Relaxed surfaces of CaAg4Al8Si (P4mm)

Miller indices refer to the conventional cell with roughly a = 4.3 Å, c = 14.6 Å. A slab's termination, or an adsorbate's site, needn't be the most stable one. Unless it was free, the lattice is the bulk crystal's, which may come from another functional.

A (001) slab (4 Ag, 8 Al, 1 Ca and 1 Si atoms), relaxed in r2SCAN with the first 6 atoms held:
14
Lattice="4.2511 0 0 0 4.2511 0 0 0 28.3486" pbc="T T F"
Ag 0 0 11.68
Al 2.126 0 13.192
Al 0 2.126 13.192
Ag 2.126 2.126 14.717
Al 2.126 0 16.257
Al 0 2.126 16.257
Ca 0 0 7.969
Si 2.126 2.126 8.643
Al 2.126 0 10.253
Al 0 2.126 10.253
Ag 0 0 17.763
Al 2.126 0 19.291
Al 0 2.126 19.291
Ag 2.126 2.126 20.76

A (001) slab (8 Ag, 16 Al, 2 Ca and 2 Si atoms), relaxed in r2SCAN with the first 12 atoms held:
28
Lattice="6.012 0 0 0 6.012 0 0 0 29.6136" pbc="T T F"
Al 1.503 1.503 13.192
Al 4.509 1.503 13.192
Al 1.503 4.509 13.192
Al 4.509 4.509 13.192
Ag 3.006 0 14.717
Ag 0 3.006 14.717
Al 1.503 1.503 16.257
Al 4.509 1.503 16.257
Al 1.503 4.509 16.257
Al 4.509 4.509 16.257
Ag 0 0 17.747
Ag 3.006 3.006 17.747
Ca 0 0 7.831
Si 3.006 0 8.631
Si 0 3.006 8.631
Al 1.55 1.55 10.153
Al 4.462 1.55 10.153
Al 1.55 4.462 10.153
Al 4.462 4.462 10.153
Ag 0 0 11.62
Ag 3.006 3.006 11.72
Al 1.489 1.489 19.291
Al 4.523 1.489 19.291
Al 1.489 4.523 19.291
Al 4.523 4.523 19.291
Ag 3.006 0 20.768
Ag 0 3.006 20.768
Ca 3.006 3.006 21.661

A (103) slab (16 Ag, 32 Al, 4 Ca and 4 Si atoms), relaxed in r2SCAN with the first 23 atoms held:
56
Lattice="4.2511 0 0 0 19.3809 0 0 0 27.3877" pbc="T T F"
Si 2.126 16.106 11.329
Al 2.126 6.594 11.485
Ag 0 0.35 11.674
Al 0 10.271 11.875
Ag 2.126 4.036 12.072
Ca 0 13.794 12.131
Al 0 17.23 12.312
Ag 0 7.716 12.465
Al 2.126 1.488 12.669
Ag 2.126 11.442 12.899
Al 0 5.195 13.085
Al 2.126 8.872 13.476
Al 2.126 15.832 13.912
Al 0 0.09 14.269
Si 2.126 13.309 14.53
Al 2.126 3.796 14.686
Ag 0 16.933 14.875
Al 0 7.473 15.076
Ag 2.126 1.238 15.273
Ca 0 10.996 15.332
Al 0 14.433 15.513
Ag 0 4.919 15.666
Al 2.126 18.072 15.87
Al 2.126 1.712 7.738
Al 0 5.495 8.137
Si 2.126 18.578 8.174
Ag 0 2.927 8.405
Al 2.126 9.267 8.564
Ag 2.126 6.709 8.857
Al 0 12.995 8.887
Al 0 0.41 9.027
Ca 0 16.524 9.015
Ag 0 10.449 9.232
Al 2.126 4.131 9.389
Ag 2.126 14.191 9.729
Al 0 7.883 9.832
Al 2.126 11.619 10.224
Al 2.126 18.62 10.722
Al 0 2.878 11.043
Ag 2.126 8.714 16.069
Al 0 2.396 16.269
Al 2.126 6.152 16.6
Al 2.126 13.011 17.105
Al 0 16.685 17.518
Si 2.126 10.539 17.802
Al 2.126 1.019 17.937
Ag 0 14.12 18.12
Al 0 4.794 18.34
Ca 0 8.266 18.309
Ag 2.126 17.847 18.488
Al 0 11.668 18.643
Al 2.126 15.328 18.817
Ag 0 2.198 18.881
Ag 2.126 5.973 19.179
Al 0 19.03 19.246
Al 2.126 3.381 19.531

A (100) slab (12 Ag, 24 Al, 3 Ca and 3 Si atoms), relaxed in r2SCAN with the first 14 atoms held:
42
Lattice="4.2511 0 0 0 14.5936 0 0 0 25.6477" pbc="T T F"
Si 2.126 1.224 11.761
Al 0 2.717 11.761
Al 0 5.692 11.761
Ag 2.126 7.217 11.761
Al 0 8.757 11.761
Al 0 11.782 11.761
Ag 2.126 13.338 11.761
Ca 0 0.01 13.887
Al 2.126 2.717 13.887
Ag 0 4.18 13.887
Al 2.126 5.692 13.887
Al 2.126 8.757 13.887
Ag 0 10.247 13.887
Al 2.126 11.782 13.887
Al 0 2.724 7.444
Ag 2.126 7.244 7.41
Al 0 8.852 7.438
Si 2.126 1.341 7.507
Al 0 5.667 7.493
Al 0 11.681 7.496
Ag 2.126 13.371 7.531
Ca 0 0.002 9.579
Al 2.126 2.686 9.645
Ag 0 4.208 9.646
Al 2.126 5.733 9.565
Al 2.126 8.751 9.558
Al 2.126 11.772 9.612
Ag 0 10.226 9.683
Si 2.126 1.24 15.971
Ag 2.126 7.217 15.973
Al 0 8.759 16.044
Al 0 11.758 16.046
Ag 2.126 13.341 16.033
Al 0 2.751 16.069
Al 0 5.677 16.065
Ca 0 0.077 18.003
Al 2.126 11.616 17.969
Al 2.126 5.759 18.147
Al 2.126 2.616 18.204
Ag 0 4.192 18.237
Al 2.126 8.622 18.201
Ag 0 10.145 18.221

A (102) slab (12 Ag, 24 Al, 3 Ca and 3 Si atoms), relaxed in r2SCAN with the first 14 atoms held:
42
Lattice="4.2511 0 0 0 16.8897 0 0 0 25.623" pbc="T T F"
Al 0 6.971 11.183
Al 2.126 3.286 11.497
Al 0 16.458 11.79
Ag 2.126 8.315 11.966
Al 2.126 12.817 12.129
Ag 0 4.574 12.247
Ag 2.126 0.886 12.558
Ag 0 14.081 12.866
Al 2.126 5.901 13.02
Si 2.126 10.457 13.214
Al 0 2.216 13.333
Al 2.126 15.388 13.627
Al 0 11.747 13.966
Ca 0 8.338 14.44
Al 0 9.051 7.784
Al 2.126 5.358 8.028
Al 0 1.675 8.345
Ag 2.126 10.401 8.362
Ag 0 6.623 8.549
Al 2.126 14.852 8.634
Ag 2.126 2.957 8.856
Ag 0 16.132 9.149
Al 2.126 7.948 9.312
Al 0 4.262 9.644
Si 2.126 12.523 9.602
Al 2.126 0.575 9.914
Al 0 13.811 10.262
Ca 0 10.511 10.83
Al 0 4.908 14.804
Al 2.126 1.299 15.242
Al 0 14.353 15.51
Ag 2.126 6.29 15.579
Al 2.126 10.645 15.812
Ag 0 2.597 16.011
Ag 2.126 15.701 16.224
Ag 0 11.937 16.601
Al 0 0.121 16.69
Al 2.126 3.886 16.684
Si 2.126 8.351 17.014
Al 2.126 13.268 17.041
Al 0 9.625 17.605
Ca 0 6.159 17.765

A (101) slab (12 Ag, 24 Al, 3 Ca and 3 Si atoms), relaxed in r2SCAN with the first 16 atoms held:
42
Lattice="4.2511 0 0 0 15.2002 0 0 0 26.9129" pbc="T T F"
Al 0 7.813 11.24
Al 2.126 1.419 11.591
Ag 0 2.824 12.001
Al 0 10.718 12.086
Al 2.126 4.276 12.424
Ag 2.126 12.212 12.521
Si 2.126 14.592 13.215
Al 2.126 7.219 13.281
Al 0 0.825 13.632
Ag 0 8.649 13.698
Al 2.126 10.123 14.127
Al 0 3.681 14.464
Ag 2.126 5.146 14.891
Ca 0 12.832 14.916
Al 0 6.624 15.321
Al 2.126 0.23 15.673
Al 2.126 2.752 7.739
Ag 0 4.182 7.838
Al 2.126 5.704 8.308
Al 0 11.968 8.381
Ag 2.126 13.431 8.588
Al 2.126 8.303 9.141
Si 2.126 0.648 9.151
Al 0 2.075 9.483
Ag 0 9.705 9.533
Al 2.126 11.178 10.015
Al 0 4.883 10.342
Ag 2.126 6.308 10.869
Ca 0 14.147 10.892
Ag 0 1.623 16.043
Al 0 9.581 16.113
Al 2.126 3.053 16.491
Ag 2.126 11.137 16.535
Al 2.126 6.103 17.44
Si 2.126 13.524 17.41
Ag 0 7.569 17.826
Al 0 14.899 17.876
Al 2.126 9.01 18.098
Al 0 2.295 18.599
Ca 0 11.571 18.663
Ag 2.126 3.807 18.936
Al 0 5.222 18.99

A (112) slab (32 Ag, 64 Al, 8 Ca and 8 Si atoms), relaxed in r2SCAN with the first 46 atoms held:
112
Lattice="12.0239 0 0 0 15.7835 0 0 0 26.1375" pbc="T T F"
Al 1.503 0.794 11.122
Al 4.509 0.794 11.122
Al 7.515 0.794 11.122
Al 10.521 0.794 11.122
Ag 0 5.528 11.446
Ag 6.012 5.528 11.446
Ca 0 13.503 11.48
Ca 6.012 13.503 11.48
Al 1.503 10.322 11.796
Al 4.509 10.322 11.796
Al 7.515 10.322 11.796
Al 10.521 10.322 11.796
Si 3.006 14.625 11.943
Si 9.018 14.625 11.943
Al 1.503 3.545 12.255
Al 4.509 3.545 12.255
Al 7.515 3.545 12.255
Al 10.521 3.545 12.255
Ag 3.006 8.33 12.601
Ag 9.018 8.33 12.601
Ag 0 1.575 13.069
Ag 6.012 1.575 13.069
Al 1.503 6.379 13.423
Al 4.509 6.379 13.423
Al 7.515 6.379 13.423
Al 10.521 6.379 13.423
Ag 0 11.188 13.778
Ag 6.012 11.188 13.778
Al 1.503 15.433 13.901
Al 4.509 15.433 13.901
Al 7.515 15.433 13.901
Al 10.521 15.433 13.901
Ag 3.006 4.383 14.226
Ag 9.018 4.383 14.226
Ca 3.006 12.358 14.26
Ca 9.018 12.358 14.26
Al 1.503 9.177 14.575
Al 4.509 9.177 14.575
Al 7.515 9.177 14.575
Al 10.521 9.177 14.575
Si 0 13.48 14.722
Si 6.012 13.48 14.722
Al 1.503 2.4 15.034
Al 4.509 2.4 15.034
Al 7.515 2.4 15.034
Al 10.521 2.4 15.034
Ag 0 3.75 7.607
Al 4.717 8.456 7.797
Al 7.307 8.456 7.797
Al 1.675 1.89 8.257
Al 10.349 1.89 8.257
Al 4.586 1.885 8.405
Al 7.438 1.885 8.405
Al 2.314 9.15 8.413
Al 9.71 9.15 8.413
Ag 0 13.558 8.416
Ag 6.012 13.131 8.501
Ag 3.093 6.63 8.629
Ag 8.931 6.63 8.629
Al 4.169 11.244 8.838
Al 7.855 11.244 8.838
Ca 3.041 14.665 8.821
Ca 8.983 14.665 8.821
Si 0 0.121 9.109
Al 1.449 11.561 9.053
Al 10.575 11.561 9.053
Si 6.012 15.664 9.182
Al 4.615 4.63 9.327
Al 7.409 4.63 9.327
Al 1.563 4.71 9.437
Al 10.461 4.71 9.437
Ag 0 9.424 9.648
Ag 6.012 9.574 9.815
Ag 3.037 2.746 10.339
Ag 8.987 2.746 10.339
Al 1.485 7.473 10.582
Al 10.538 7.473 10.582
Al 4.534 7.552 10.622
Al 7.49 7.552 10.622
Ag 3.011 12.33 11.035
Ag 9.013 12.33 11.035
Ag 6.012 7.119 15.327
Ag 0 7.152 15.32
Ag 3.042 0.419 15.9
Ag 8.982 0.419 15.9
Al 1.497 5.222 16.218
Al 10.527 5.222 16.218
Al 4.506 5.178 16.261
Al 7.517 5.178 16.261
Ag 3.01 10.11 16.585
Ag 9.014 10.11 16.585
Al 4.586 14.248 16.724
Al 7.438 14.248 16.724
Al 1.459 14.295 16.75
Al 10.565 14.295 16.75
Ag 0 3.267 17.022
Ca 0 11.295 16.993
Ca 6.012 11.263 16.995
Ag 6.012 3.286 17.187
Al 4.602 8.14 17.293
Al 7.422 8.14 17.293
Al 1.41 8.162 17.3
Al 10.614 8.162 17.3
Ag 6.012 0.554 17.375
Si 3.006 12.462 17.382
Si 9.018 12.462 17.382
Al 1.343 1.146 17.736
Al 10.681 1.146 17.736
Al 3.805 2.161 17.844
Al 8.219 2.161 17.844
Ag 2.988 6.247 18.07
Ag 9.036 6.247 18.07

A (111) slab (32 Ag, 64 Al, 8 Ca and 8 Si atoms), relaxed in r2SCAN with the first 42 atoms held:
112
Lattice="12.0239 0 0 3.006 14.9 0 0 0 26.7967" pbc="T T F"
Al 1.503 4.059 11.619
Al 4.509 4.059 11.619
Al 7.515 4.059 11.619
Al 10.521 4.059 11.619
Ag 3.006 11.851 11.689
Ag 9.018 11.851 11.689
Ca 6.012 13.09 11.944
Ca 12.024 13.09 11.944
Al 1.503 7.061 12.237
Al 4.509 7.061 12.237
Al 7.515 7.061 12.237
Al 10.521 7.061 12.237
Si 3.006 14.279 12.189
Si 9.018 14.279 12.189
Ag 3.006 2.274 12.786
Ag 9.018 2.274 12.786
Al 4.509 10.024 12.847
Al 7.515 10.024 12.847
Al 10.521 10.024 12.847
Al 13.527 10.024 12.847
Ag 6.012 5.249 13.398
Ag 12.024 5.249 13.398
Al 1.503 0.538 13.962
Al 4.509 0.538 13.962
Al 7.515 0.538 13.962
Al 10.521 0.538 13.962
Ag 3.006 8.217 14.01
Ag 9.018 8.217 14.01
Al 1.503 3.452 14.563
Al 4.509 3.452 14.563
Al 7.515 3.452 14.563
Al 10.521 3.452 14.563
Ag 6.012 11.245 14.633
Ag 12.024 11.245 14.633
Ca 3.006 12.484 14.888
Ca 9.018 12.484 14.888
Si 6.012 13.673 15.133
Si 12.024 13.673 15.133
Al 1.503 6.454 15.181
Al 4.509 6.454 15.181
Al 7.515 6.454 15.181
Al 10.521 6.454 15.181
Al 1.389 1.52 8.024
Al 10.647 1.519 8.029
Ag 3.055 9.428 8.218
Ag 8.965 9.358 8.206
Al 4.03 2.087 8.273
Al 8.012 2.089 8.274
Al 2.12 4.072 8.55
Ag 12.054 5.661 8.474
Al 9.934 4.091 8.558
Al 4.697 4.817 8.701
Al 7.35 4.8 8.697
Ag 6.067 12.432 8.906
Ag 11.967 12.433 8.936
Ca 3.009 13.641 9.12
Ca 9.015 13.934 9.118
Si 5.991 14.87 9.225
Si 12.053 14.872 9.239
Al 4.591 7.627 9.262
Al 7.402 7.593 9.262
Al 10.599 7.68 9.276
Al 13.463 7.717 9.272
Ag 6.017 2.759 9.772
Ag 12.029 2.999 9.784
Al 4.558 10.617 9.915
Al 7.511 10.589 9.925
Al 10.507 10.563 9.9
Al 13.492 10.593 9.889
Ag 2.99 5.858 10.395
Ag 9.028 5.854 10.408
Al 4.469 1.115 11.038
Al 7.556 1.113 11.042
Al 1.508 1.169 10.97
Al 10.522 1.169 10.978
Ag 6.012 8.799 11.115
Ag 12.024 8.834 11.142
Ag 6.011 1.675 15.771
Ag 12.023 1.682 15.772
Al 10.531 9.451 15.795
Al 13.518 9.457 15.799
Al 4.531 9.365 15.86
Al 7.494 9.364 15.859
Ag 2.988 4.644 16.292
Ag 9.036 4.644 16.301
Al 4.48 14.76 16.907
Al 7.534 14.79 16.945
Al 10.527 14.81 16.943
Al 13.536 14.775 16.898
Ag 6.01 7.41 17.049
Ag 12.027 7.694 17.065
Al 4.545 2.935 17.584
Al 7.477 2.928 17.579
Al 1.419 2.954 17.572
Al 10.63 2.969 17.583
Ag 3.023 10.679 17.623
Ag 9.001 10.692 17.614
Ca 12.02 11.95 17.704
Ca 6.016 11.99 17.787
Si 2.978 13.111 17.97
Si 9.045 13.12 17.966
Al 1.349 5.677 18.063
Al 10.671 5.691 18.068
Al 3.975 6.221 18.245
Al 8.052 6.243 18.249
Al 2.207 8.286 18.32
Al 9.822 8.302 18.311
Ag 2.962 1.162 18.583
Ag 9.077 1.186 18.595
Ag 6.02 4.726 18.735
Al 4.682 8.991 18.705
Al 7.343 8.996 18.7

A (201) slab (20 Ag, 40 Al, 5 Ca and 5 Si atoms), relaxed in r2SCAN with the first 27 atoms held:
70
Lattice="4.2511 0 0 0 29.4953 0 0 0 25.5368" pbc="T T F"
Al 2.126 2.076 10.846
Al 0 16.823 10.846
Ag 0 3.523 11.057
Al 2.126 5.02 11.275
Al 0 19.767 11.275
Ag 2.126 21.277 11.495
Al 2.126 8.053 11.717
Al 0 22.8 11.717
Ag 0 9.527 11.932
Al 2.126 11.047 12.153
Al 0 25.794 12.153
Ag 2.126 27.334 12.377
Ca 0 13.838 12.559
Si 2.126 0.292 12.734
Al 0 1.769 12.949
Al 2.126 16.517 12.949
Ag 0 17.965 13.16
Al 0 4.713 13.378
Al 2.126 19.461 13.378
Ag 2.126 6.223 13.598
Al 0 7.746 13.82
Al 2.126 22.494 13.82
Ag 0 23.969 14.035
Al 0 10.74 14.256
Al 2.126 25.488 14.256
Ag 2.126 12.28 14.48
Ca 0 28.28 14.663
Ag 0 10.338 7.752
Al 2.126 8.935 7.893
Al 2.126 11.802 8.003
Al 0 26.61 8.318
Ag 2.126 28.106 8.347
Si 2.126 1.115 8.53
Ca 0 14.489 8.476
Al 0 2.487 8.602
Al 2.126 17.061 8.674
Ag 0 18.571 8.901
Al 0 5.227 9.094
Al 2.126 20.063 9.222
Ag 2.126 6.768 9.321
Al 0 8.27 9.562
Al 2.126 23.006 9.586
Ag 0 24.462 9.748
Al 2.126 25.992 10.012
Al 0 11.419 10.106
Ag 2.126 12.95 10.329
Ca 0 29.098 10.481
Si 2.126 15.385 10.664
Si 2.126 14.722 14.778
Al 2.126 1.407 15.036
Al 0 16.18 15.05
Ag 0 2.901 15.208
Al 2.126 4.394 15.513
Al 0 19.253 15.548
Ag 2.126 20.758 15.752
Al 2.126 7.442 16.01
Al 0 22.281 16.006
Ag 0 8.942 16.219
Al 2.126 10.389 16.246
Al 0 25.15 16.357
Ca 0 13.254 16.633
Ag 2.126 26.771 16.561
Si 2.126 29.285 16.949
Al 2.126 15.674 17.19
Al 2.126 18.61 17.194
Al 0 1.129 17.252
Ag 0 17.195 17.379
Al 0 3.88 17.616
Al 0 6.868 17.785
Ag 2.126 5.435 17.868

A (113) slab (20 Ag, 40 Al, 5 Ca and 5 Si atoms), relaxed in r2SCAN with the first 27 atoms held:
70
Lattice="6.012 0 0 3.006 17.1551 0 0 0 27.6816" pbc="T T F"
Ag 6.012 15.97 11.497
Al 1.503 7.653 11.658
Al 4.509 7.653 11.658
Ca 3.006 10.843 11.862
Al 4.509 13.936 12.006
Al 7.515 13.936 12.006
Ag 6.012 5.557 12.129
Si 6.012 11.876 12.5
Al 1.503 3.499 12.624
Al 4.509 3.499 12.624
Ag 6.012 1.399 13.093
Al 4.509 16.466 13.57
Al 7.515 16.466 13.57
Ag 3.006 8.187 13.754
Ag 3.006 14.39 14.054
Al 1.503 6.073 14.215
Al 4.509 6.073 14.215
Ca 6.012 9.263 14.419
Al 4.509 12.355 14.563
Al 7.515 12.355 14.563
Ag 3.006 3.977 14.686
Si 3.006 10.295 15.057
Al 1.503 1.919 15.181
Al 4.509 1.919 15.181
Ag 6.012 16.974 15.651
Al 4.509 14.886 16.127
Al 7.515 14.886 16.127
Al 1.352 6.718 7.675
Al 4.662 6.721 7.677
Ag 6.012 4.499 7.901
Al 1.532 2.447 8.475
Al 4.481 2.446 8.476
Ag 6.012 0.343 8.837
Ag 3.004 11.168 8.878
Al 4.621 9.129 9.042
Al 7.401 9.128 9.04
Al 4.559 15.459 9.326
Al 7.465 15.459 9.325
Ca 6.012 12.449 9.436
Ag 3.006 7.073 9.583
Si 3.007 13.46 9.916
Al 1.48 4.992 10.037
Al 4.532 4.992 10.036
Ag 3.006 2.945 10.586
Al 1.472 0.857 10.95
Al 4.54 0.857 10.95
Ag 6.012 9.759 11.21
Ag 6.012 6.642 16.272
Ag 6.012 12.817 16.556
Al 1.496 4.528 16.8
Al 4.515 4.528 16.8
Ca 3.006 7.728 16.882
Ag 6.012 2.364 17.219
Al 4.493 10.829 17.167
Al 7.53 10.828 17.168
Si 6.011 8.803 17.499
Al 1.499 0.291 17.757
Al 4.512 0.29 17.758
Ag 3.006 15.347 18.258
Al 4.64 13.35 18.725
Al 7.384 13.351 18.724
Ag 3.006 5.209 18.9
Al 1.388 3.198 19.314
Al 4.624 3.198 19.313
Ag 3.006 11.384 19.259
Ca 6.012 6.363 19.504
Ag 3.006 1.195 19.674
Al 4.617 9.356 19.656
Al 7.407 9.356 19.656
Si 3.005 7.464 19.935

A (203) slab (24 Ag, 48 Al, 6 Ca and 6 Si atoms), relaxed in r2SCAN with the first 33 atoms held:
84
Lattice="4.2511 0 0 0 31.8519 0 0 0 28.1632" pbc="T T F"
Ag 2.126 9.669 12.028
Al 2.126 4.62 12.142
Al 0 20.546 12.142
Ag 0 15.501 12.257
Ca 0 26.755 12.535
Ag 0 5.986 12.738
Al 0 0.96 12.862
Al 2.126 16.886 12.862
Si 2.126 11.941 13.021
Al 2.126 7.393 13.353
Al 0 23.319 13.353
Ag 2.126 2.358 13.473
Al 0 13.309 13.619
Al 2.126 29.235 13.619
Ag 2.126 24.744 13.976
Al 0 3.769 14.089
Al 2.126 19.695 14.089
Ag 0 30.576 14.205
Ca 0 9.978 14.483
Ag 0 21.061 14.686
Al 2.126 0.109 14.81
Al 0 16.035 14.81
Si 2.126 27.016 14.969
Al 0 6.542 15.301
Al 2.126 22.467 15.301
Ag 2.126 17.433 15.421
Al 2.126 12.458 15.566
Al 0 28.384 15.566
Ag 2.126 7.967 15.924
Al 2.126 2.918 16.037
Al 0 18.844 16.037
Ag 0 13.799 16.152
Ca 0 25.052 16.43
Al 0 10.157 7.819
Ag 2.126 11.591 8.294
Al 2.126 6.415 8.518
Ag 0 7.755 8.767
Ca 0 28.608 8.911
Si 2.126 13.922 9.2
Al 0 2.725 9.299
Al 2.126 9.172 9.389
Ag 2.126 4.069 9.586
Al 0 15.24 9.597
Al 0 25.119 9.603
Al 2.126 30.863 9.612
Ag 2.126 26.493 10.033
Al 0 5.496 10.135
Ag 0 0.335 10.216
Ca 0 11.916 10.631
Al 2.126 21.483 10.566
Al 0 17.69 10.81
Ag 0 22.814 10.76
Al 2.126 1.715 10.867
Si 2.126 28.716 11.124
Al 2.126 24.226 11.333
Al 0 8.264 11.365
Ag 2.126 19.093 11.491
Al 2.126 14.18 11.69
Al 0 30.094 11.681
Ag 0 4.319 16.686
Si 2.126 10.248 16.837
Al 2.126 15.198 16.791
Al 0 31.102 16.788
Al 2.126 5.682 17.131
Al 0 21.616 17.268
Ag 2.126 0.65 17.392
Al 0 11.567 17.522
Al 2.126 27.476 17.507
Al 0 1.988 17.747
Ag 2.126 23.087 17.861
Al 2.126 17.889 18.072
Ag 0 28.849 18.169
Ca 0 8.282 18.251
Al 2.126 30.209 18.5
Ag 0 19.305 18.61
Al 0 14.221 18.808
Al 2.126 20.673 18.786
Si 2.126 25.348 18.866
Al 2.126 10.438 19.42
Ag 2.126 15.614 19.388
Al 0 26.589 19.353
Al 0 16.986 19.776
Ag 0 11.812 20.065
Al 2.126 13.239 20.349

A (115) slab (20 Ag, 40 Al, 5 Ca and 5 Si atoms), relaxed in r2SCAN with the first 28 atoms held:
70
Lattice="6.012 0 0 3.006 20.9493 0 0 0 24.6191" pbc="T T F"
Ca 6.012 14.486 10.827
Si 3.006 15.332 11.698
Al 4.509 17.45 11.722
Al 7.515 17.45 11.722
Ag 3.006 19.548 11.725
Al 1.503 0.73 11.763
Al 4.509 0.73 11.763
Ag 6.012 2.871 11.81
Al 1.503 5.022 11.868
Al 4.509 5.022 11.868
Ag 6.012 7.138 11.89
Al 1.503 9.286 11.944
Al 4.509 9.286 11.944
Ag 6.012 11.448 12.014
Ca 3.006 12.33 12.921
Si 6.012 13.175 13.792
Al 4.509 15.294 13.816
Al 7.515 15.294 13.816
Ag 6.012 17.391 13.819
Ag 3.006 0.714 13.904
Al 4.509 19.523 13.857
Al 7.515 19.523 13.857
Al 1.503 2.865 13.962
Al 4.509 2.865 13.962
Ag 3.006 4.982 13.984
Al 1.503 7.13 14.038
Al 4.509 7.13 14.038
Ag 3.006 9.292 14.108
Ag 6.014 2.912 7.491
Ag 6.012 11.37 7.51
Si 3.009 19.528 7.549
Al 1.421 0.7 7.577
Al 4.596 0.7 7.577
Al 1.469 5.114 7.647
Ag 6.016 7.315 7.56
Al 1.639 9.379 7.635
Al 4.377 9.376 7.638
Al 4.549 5.115 7.65
Al 4.399 13.413 7.681
Al 7.624 13.412 7.681
Ag 6.013 15.455 8.016
Ca 3.007 16.645 8.676
Ag 3.008 0.774 9.64
Si 6.011 17.434 9.593
Al 4.517 19.579 9.585
Al 7.509 19.577 9.584
Al 1.495 2.926 9.653
Al 4.52 2.927 9.653
Ag 3.007 5.054 9.741
Al 1.495 7.213 9.735
Al 4.52 7.215 9.733
Al 4.555 11.448 9.745
Al 7.468 11.445 9.744
Ag 3.007 9.333 9.864
Ag 3.003 13.588 9.951
Ca 6.012 10.275 15.004
Si 3.004 11.151 15.841
Al 4.581 13.166 15.979
Al 7.44 13.165 15.979
Ag 3.005 15.253 15.975
Al 4.575 17.361 15.988
Al 7.449 17.365 15.988
Ag 3.007 19.504 16.03
Al 1.545 0.709 16.056
Al 4.464 0.707 16.059
Ag 6.01 2.834 16.141
Al 1.599 4.918 16.213
Al 4.41 4.919 16.215
Ag 6.011 6.971 16.157
Ca 3.005 7.91 16.804

A (210) slab (24 Ag, 48 Al, 6 Ca and 6 Si atoms), relaxed in r2SCAN with the first 28 atoms held:
84
Lattice="9.5057 0 0 0 14.5936 0 0 0 25.4763" pbc="T T F"
Ag 8.555 1.255 11.312
Al 3.802 2.811 11.312
Al 3.802 5.837 11.312
Ag 8.555 7.377 11.312
Al 3.802 8.902 11.312
Al 3.802 11.877 11.312
Si 8.555 13.37 11.312
Al 6.654 2.811 12.263
Ag 1.901 4.346 12.263
Al 6.654 5.837 12.263
Al 6.654 8.902 12.263
Ag 1.901 10.414 12.263
Al 6.654 11.877 12.263
Ca 1.901 14.584 12.263
Ag 4.753 1.255 13.213
Al 0 2.811 13.213
Al 0 5.837 13.213
Ag 4.753 7.377 13.213
Al 0 8.902 13.213
Al 0 11.877 13.213
Si 4.753 13.37 13.213
Al 2.852 2.811 14.164
Ag 7.605 4.346 14.164
Al 2.852 5.837 14.164
Al 2.852 8.902 14.164
Ag 7.605 10.414 14.164
Al 2.852 11.877 14.164
Ca 7.605 14.584 14.164
Al 1.597 6.006 7.471
Al 1.485 8.692 7.479
Si 6.75 13.233 7.514
Ag 6.597 1.09 7.723
Al 2.174 11.535 7.652
Al 2.314 3.392 7.835
Ag 9.425 4.271 8.318
Ag 9.415 10.516 8.295
Al 4.141 5.315 8.45
Al 4.766 12.103 8.367
Al 4.787 2.713 8.548
Al 3.91 9.58 8.473
Ca 9.436 14.419 8.496
Ag 5.598 7.499 8.801
Al 7.649 5.894 9.282
Al 7.728 8.869 9.332
Ag 2.801 1.241 9.356
Al 7.579 2.837 9.372
Ag 2.831 7.385 9.396
Al 7.564 11.923 9.417
Si 2.815 13.353 9.45
Al 0.924 2.802 10.339
Ag 5.719 4.41 10.342
Al 0.917 5.793 10.285
Al 0.922 8.956 10.306
Ag 5.696 10.34 10.253
Al 0.927 11.853 10.319
Ca 5.683 14.565 10.407
Ag 0.971 1.234 15.065
Al 5.651 2.878 15.142
Ag 0.918 7.394 15.082
Al 5.711 8.9 15.14
Al 5.761 11.909 15.134
Si 0.969 13.327 15.127
Al 5.74 5.879 15.157
Al 8.468 2.71 16.025
Ag 3.801 10.417 16.004
Ca 3.824 14.446 15.986
Al 8.494 5.877 16.131
Al 8.539 8.911 16.128
Al 8.582 11.825 16.131
Ag 3.808 4.513 16.193
Ag 6.579 1.182 16.963
Al 1.928 2.765 16.98
Al 1.743 5.847 16.99
Si 6.724 13.292 17.043
Ag 6.676 7.436 17.132
Al 2.179 8.669 17.103
Al 2.097 12.064 17.229
Al 4.175 6.809 17.507
Al 4.492 2.485 17.638
Ca 9.459 14.539 17.699
Ag 0.333 10.33 17.847
Ag 9.461 4.194 17.863
Al 4.865 11.873 17.907
Al 5.035 9.229 18.051

A (105) slab (20 Ag, 40 Al, 5 Ca and 5 Si atoms), relaxed in r2SCAN with the first 36 atoms held:
70
Lattice="4.2511 0 0 0 25.7831 0 0 0 29.8196" pbc="T T F"
Si 2.126 17.714 12.322
Al 2.126 20.312 12.35
Al 2.126 25.5 12.396
Ag 2.126 2.333 12.451
Al 2.126 4.957 12.517
Ca 0 15.275 12.525
Al 2.126 10.174 12.605
Ag 2.126 12.807 12.685
Al 0 18.559 13.553
Ag 0 21.14 13.556
Al 0 23.748 13.6
Al 0 3.204 13.72
Ag 0 5.8 13.746
Al 0 8.421 13.808
Si 2.126 14.21 14.729
Al 2.126 16.807 14.756
Al 2.126 21.996 14.803
Al 2.126 1.452 14.923
Ca 0 11.77 14.931
Ag 2.126 24.611 14.857
Al 2.126 6.669 15.011
Ag 2.126 9.302 15.091
Al 0 15.055 15.959
Ag 0 17.635 15.962
Al 0 20.243 16.006
Al 0 25.483 16.126
Ag 0 2.295 16.152
Al 0 4.917 16.215
Si 2.126 10.705 17.135
Al 2.126 13.302 17.162
Al 2.126 18.491 17.209
Ca 0 8.266 17.337
Ag 2.126 21.107 17.263
Al 2.126 23.731 17.33
Al 2.126 3.164 17.418
Ag 2.126 5.797 17.497
Si 2.126 24.513 7.501
Al 2.126 1.268 7.675
Ca 0 22.438 8.05
Ag 0 2.289 8.641
Al 0 25.491 8.663
Al 0 4.842 9.015
Al 2.126 3.186 9.92
Si 2.126 21.131 9.862
Ag 2.126 5.82 10.036
Al 2.126 23.816 9.977
Al 2.126 8.375 10.356
Ca 0 18.995 10.475
Al 0 1.461 11.148
Al 0 22.072 11.163
Ag 0 24.627 11.162
Al 0 6.706 11.268
Ag 0 9.337 11.313
Al 0 11.883 11.566
Al 0 11.586 18.262
Ag 0 14.096 18.426
Al 0 16.738 18.445
Al 0 1.434 18.608
Al 0 21.978 18.576
Ag 0 24.595 18.565
Al 2.126 15.078 19.424
Ag 2.126 17.604 19.687
Ag 2.126 2.262 19.845
Al 2.126 20.223 19.784
Al 2.126 25.476 19.803
Al 0 18.543 20.747
Al 0 23.715 21.041
Ag 0 21.086 21.059
Al 2.126 22.023 22.063
Ag 2.126 24.624 22.208
